Crystal record: Ca2LaCP (P4mm)

The formula and the starting structure were drawn at random, so another structure may well be more stable.

Method
PBEsol: plane-wave DFT (VASP), gave the structure
PET-OMat-S: machine-learned potential, relaxed for itself
r2SCAN: meta-GGA DFT (our DFT code), relaxed for itself
PBE: plane-wave DFT (our DFT code), relaxed for itself

Computing times, on virtual CPUs of a shared Intel Xeon (Granite Rapids) server
Method | k-points | One run
PBEsol (VASP) | 8×8×6 | not given
PBE (our DFT code) | 8×8×6 | 20 s on 1 CPU
r2SCAN (our DFT code) | 8×8×6 | 40 s on 1 CPU
PET-OMat-S | n/a | under 1 s on 1 CPU
One run is the wall time to compute the 5-atom cell from scratch, at fixed geometry with those k-points, plus any analysis of its bands, orbitals and charges, which differs between methods.

The density of states is a broadened average over interpolated bands, and can be 20% or more from the value at the Fermi level itself. The formation energy's elemental references include diamond-cubic C and orthorhombic P.

Structure
The crystal is tetragonal (P4mm). Its primitive cell in extended XYZ format, in Å:
5
Lattice="4.5705 0 0 0 4.5705 0 0 0 5.8801" pbc="T T T"
C 2.285 2.285 3.442
P 0 0 0.68
Ca 2.285 0 2.637
Ca 0 2.285 2.637
La 2.285 2.285 5.687

Properties
Formation energy (eV/atom): PBEsol gives −0.436, PET-OMat-S gives −0.471, r2SCAN gives −0.632, PBE gives −0.479
Volume per atom (Å³): PBEsol gives 24.57, PET-OMat-S gives 25.73, r2SCAN gives 25.54, PBE gives 25.59
Bulk modulus (GPa): PET-OMat-S gives 46
Density of states at E_F (states/eV per atom): PBEsol gives 0.11, PBE gives 0.08

It has no band gap in PBEsol.

Stability
At 0 K, PET-OMat-S finds no imaginary vibration in a supercell of 40 atoms.